Relaxed structures from a DFT study of CH3CH2CH2CH3 adsorbed on Si-terminated HfSi(210) (axes b < c < a)

They can include metastable forms and reference structures, such as a clean host or a free molecule. Learned potentials proposed many of the starting structures, and made any amorphous part.

A slab (C4H10Hf24Si24), relaxed in rev-vdW-DF2 with the first 20 atoms held:
62
Lattice="11.48 0 0 -4.7718 9.3161 0 0 0 22.5" pbc="T T F"
Si 0.788 1.233 6
Si 4.815 4.577 6
Si -1.598 5.891 6
Si 2.429 9.235 6
Hf 9.566 1.217 6.156
Hf 3.223 2.393 6.156
Hf 7.18 5.875 6.156
Hf 0.837 7.051 6.156
Hf 6.514 2.595 6.669
Hf 0.172 3.771 6.669
Hf 4.129 7.253 6.669
Hf -2.214 8.428 6.669
Si 4.923 0.411 6.825
Si 8.95 3.754 6.825
Si 2.537 5.069 6.825
Si 6.564 8.412 6.825
Si 2.329 3.303 8.543
Si 7.395 4.618 8.543
Si -0.057 7.961 8.543
Si 5.009 9.276 8.543
Hf 0.738 1.109 8.76
Hf 4.686 4.613 8.76
Hf -1.649 5.768 8.76
Hf 2.299 9.276 8.755
Hf 4.031 1.341 9.244
Hf 9.175 2.486 9.248
Hf 1.643 5.999 9.236
Si 0.078 3.759 9.348
Hf 6.79 7.143 9.251
Si -2.309 8.418 9.349
Si 6.449 2.53 9.374
Si 4.064 7.188 9.363
Hf 2.237 3.337 11.18
Hf 7.362 4.534 11.19
Hf -0.154 7.993 11.176
Hf 4.978 9.192 11.188
Si 2.555 7.984 11.329
Si -0.149 2.079 11.352
Si 4.946 3.325 11.374
Si -2.538 6.736 11.355
Hf 1.587 0.088 11.626
Hf -0.797 4.748 11.623
Hf 4.353 5.907 11.645
Hf 6.741 1.242 11.676
Si 9.046 2.559 12.044
Si 1.596 5.85 12.041
Si 3.975 1.192 12.055
Si 6.655 7.21 12.057
H 6.429 0.314 13.892
H 4.104 8.993 14.125
H 4.482 6.568 14.154
H 7.455 1.698 14.497
H 2.114 7.366 14.497
C 7.072 0.691 14.726
C 3.421 9.008 14.997
C 3.983 6.524 15.149
C 2.899 7.59 15.241
H 3.583 5.51 15.29
H 6.372 0.783 15.572
H 8.803 0.03 15.852
H 4.793 6.686 15.878
H 2.405 7.54 16.228

A slab (C4H10Hf24Si24), relaxed in rev-vdW-DF2 with the first 20 atoms held:
62
Lattice="11.48 0 0 -4.7718 9.3161 0 0 0 22.5" pbc="T T F"
Si 0.788 1.233 6
Si 4.815 4.577 6
Si -1.598 5.891 6
Si 2.429 9.235 6
Hf 9.566 1.217 6.156
Hf 3.223 2.393 6.156
Hf 7.18 5.875 6.156
Hf 0.837 7.051 6.156
Hf 6.514 2.595 6.669
Hf 0.172 3.771 6.669
Hf 4.129 7.253 6.669
Hf -2.214 8.428 6.669
Si 4.923 0.411 6.825
Si 8.95 3.754 6.825
Si 2.537 5.069 6.825
Si 6.564 8.412 6.825
Si 2.329 3.303 8.543
Si 7.395 4.618 8.543
Si -0.057 7.961 8.543
Si 5.009 9.276 8.543
Hf 0.737 1.109 8.77
Hf 4.686 4.612 8.754
Hf -1.645 5.764 8.76
Hf 2.3 9.271 8.751
Hf 4.029 1.337 9.245
Hf 9.181 2.487 9.249
Hf 1.64 5.996 9.235
Hf 6.794 7.143 9.25
Si 6.451 2.527 9.353
Si 0.077 3.759 9.377
Si 4.067 7.185 9.352
Si -2.305 8.415 9.353
Hf 2.241 3.329 11.185
Hf 7.365 4.525 11.181
Hf -0.143 7.989 11.18
Hf 4.987 9.185 11.187
Si -2.537 6.729 11.323
Si 2.57 7.981 11.345
Si -0.149 2.078 11.373
Si 4.947 3.319 11.359
Hf 1.591 0.086 11.63
Hf 6.735 1.239 11.619
Hf 4.362 5.9 11.618
Hf -0.798 4.752 11.71
Si 9.026 2.525 12.044
Si 1.632 5.853 12.03
Si 3.991 1.185 12.068
Si 6.657 7.199 12.065
H -1.854 5.19 13.753
H -0.1 4.72 14.047
H -0.288 7.087 14.374
C -1.047 5.074 14.526
H -2.783 7.258 14.772
H 9.83 3.038 15.019
C -0.789 6.458 15.13
C -1.506 4.007 15.517
C -2.064 7.156 15.602
H 9.021 4.286 15.989
H -0.075 6.354 15.966
H -1.842 8.165 15.978
H -0.756 3.878 16.312
H -2.564 6.602 16.41

A slab (C4H10Hf24Si24), relaxed in rev-vdW-DF2 with the first 20 atoms held:
62
Lattice="11.48 0 0 -4.7718 9.3161 0 0 0 22.5" pbc="T T F"
Si 0.788 1.233 6
Si 4.815 4.577 6
Si -1.598 5.891 6
Si 2.429 9.235 6
Hf 9.566 1.217 6.156
Hf 3.223 2.393 6.156
Hf 7.18 5.875 6.156
Hf 0.837 7.051 6.156
Hf 6.514 2.595 6.669
Hf 0.172 3.771 6.669
Hf 4.129 7.253 6.669
Hf -2.214 8.428 6.669
Si 4.923 0.411 6.825
Si 8.95 3.754 6.825
Si 2.537 5.069 6.825
Si 6.564 8.412 6.825
Si 2.329 3.303 8.543
Si 7.395 4.618 8.543
Si -0.057 7.961 8.543
Si 5.009 9.276 8.543
Hf 0.738 1.109 8.763
Hf 4.686 4.617 8.751
Hf -1.648 5.767 8.76
Hf 2.3 9.271 8.759
Hf 4.028 1.34 9.241
Hf 1.646 5.998 9.239
Hf 6.789 7.143 9.247
Hf 9.177 2.486 9.254
Si 0.077 3.759 9.35
Si -2.309 8.417 9.35
Si 6.451 2.53 9.355
Si 4.065 7.185 9.377
Hf 2.233 3.335 11.178
Hf 7.37 4.532 11.185
Hf -0.149 7.996 11.181
Hf 4.979 9.191 11.19
Si 4.943 3.324 11.322
Si -0.152 2.076 11.363
Si -2.534 6.737 11.353
Si 2.562 7.979 11.36
Hf 1.593 0.091 11.626
Hf 6.74 1.245 11.622
Hf -0.801 4.744 11.625
Hf 4.357 5.897 11.699
Si 1.584 5.851 12.042
Si 6.662 7.218 12.041
Si 3.993 1.197 12.062
Si 9.033 2.546 12.07
H 4.822 4.894 13.706
H 3.929 6.421 14.192
C 4.438 5.506 14.571
H 2.56 4.401 14.677
H 7.011 4.365 14.657
H 6.193 6.728 14.883
C 3.423 4.641 15.315
C 5.665 5.908 15.398
H 3.874 3.692 15.64
C 6.636 4.75 15.621
H 6.165 3.911 16.154
H 7.509 5.071 16.209
H 3.053 5.17 16.207
H 5.319 6.313 16.365

A slab (C4H10Hf24Si24), relaxed in rev-vdW-DF2 with the first 20 atoms held:
62
Lattice="11.48 0 0 -4.7718 9.3161 0 0 0 22.5" pbc="T T F"
Si 0.788 1.233 6
Si 4.815 4.577 6
Si -1.598 5.891 6
Si 2.429 9.235 6
Hf 9.566 1.217 6.156
Hf 3.223 2.393 6.156
Hf 7.18 5.875 6.156
Hf 0.837 7.051 6.156
Hf 6.514 2.595 6.669
Hf 0.172 3.771 6.669
Hf 4.129 7.253 6.669
Hf -2.214 8.428 6.669
Si 4.923 0.411 6.825
Si 8.95 3.754 6.825
Si 2.537 5.069 6.825
Si 6.564 8.412 6.825
Si 2.329 3.303 8.543
Si 7.395 4.618 8.543
Si -0.057 7.961 8.543
Si 5.009 9.276 8.543
Hf 0.738 1.109 8.763
Hf 4.686 4.617 8.751
Hf -1.648 5.767 8.761
Hf 2.3 9.271 8.759
Hf 4.028 1.34 9.241
Hf 1.646 5.998 9.239
Hf 6.789 7.143 9.247
Hf 9.177 2.486 9.253
Si 0.077 3.758 9.349
Si -2.309 8.417 9.35
Si 6.451 2.53 9.355
Si 4.065 7.185 9.377
Hf 2.233 3.335 11.178
Hf 7.37 4.532 11.185
Hf -0.149 7.996 11.18
Hf 4.979 9.191 11.19
Si 4.943 3.324 11.322
Si -0.151 2.076 11.363
Si -2.533 6.737 11.353
Si 2.562 7.979 11.36
Hf 1.594 0.091 11.626
Hf 6.74 1.245 11.622
Hf -0.801 4.744 11.624
Hf 4.357 5.897 11.699
Si 1.584 5.851 12.041
Si 6.663 7.218 12.041
Si 3.993 1.198 12.062
Si 9.034 2.546 12.07
H 4.736 4.861 13.709
H 4.003 6.471 14.194
H 6.884 4.134 14.635
C 4.429 5.514 14.574
H 2.458 4.589 14.724
H 6.296 6.567 14.85
C 3.35 4.757 15.345
C 5.701 5.804 15.379
C 6.562 4.562 15.6
H 3.718 3.775 15.677
H 6.023 3.776 16.149
H 7.471 4.805 16.17
H 3.045 5.328 16.235
H 5.409 6.248 16.347

A slab (C4H10Hf24Si24), relaxed in rev-vdW-DF2 with the first 20 atoms held:
62
Lattice="11.48 0 0 -4.7718 9.3161 0 0 0 22.5" pbc="T T F"
Si 0.788 1.233 6
Si 4.815 4.577 6
Si -1.598 5.891 6
Si 2.429 9.235 6
Hf 9.566 1.217 6.156
Hf 3.223 2.393 6.156
Hf 7.18 5.875 6.156
Hf 0.837 7.051 6.156
Hf 6.514 2.595 6.669
Hf 0.172 3.771 6.669
Hf 4.129 7.253 6.669
Hf -2.214 8.428 6.669
Si 4.923 0.411 6.825
Si 8.95 3.754 6.825
Si 2.537 5.069 6.825
Si 6.564 8.412 6.825
Si 2.329 3.303 8.543
Si 7.395 4.618 8.543
Si -0.057 7.961 8.543
Si 5.009 9.276 8.543
Hf 0.737 1.109 8.76
Hf 4.685 4.617 8.755
Hf -1.649 5.767 8.76
Hf 2.3 9.272 8.759
Hf 4.028 1.34 9.235
Hf 9.176 2.485 9.249
Hf 1.644 5.999 9.243
Si 0.077 3.76 9.349
Hf 6.79 7.144 9.25
Si -2.309 8.417 9.349
Si 6.45 2.53 9.364
Si 4.063 7.189 9.369
Hf 2.233 3.335 11.178
Hf 7.364 4.532 11.189
Hf -0.15 7.994 11.181
Hf 4.977 9.191 11.191
Si 4.942 3.326 11.335
Si -0.151 2.077 11.354
Si -2.537 6.735 11.354
Si 2.558 7.983 11.372
Hf 1.587 0.088 11.624
Hf 6.737 1.249 11.648
Hf -0.798 4.746 11.626
Hf 4.355 5.902 11.658
Si 3.978 1.191 12.039
Si 9.042 2.55 12.051
Si 1.595 5.848 12.057
Si 6.656 7.215 12.051
H 4.984 5.679 14
H 6.165 1.569 14.157
H 6.759 4.021 14.167
H 4.326 3.231 14.34
C 4.495 5.297 14.931
H 3.413 5.479 14.878
H 7.739 1.859 14.982
C 6.659 2.049 15.035
C 6.334 3.538 15.07
C 4.832 3.822 15.122
H 4.917 5.932 15.726
H 6.253 1.518 15.911
H 6.839 4.013 15.93
H 4.42 3.471 16.085
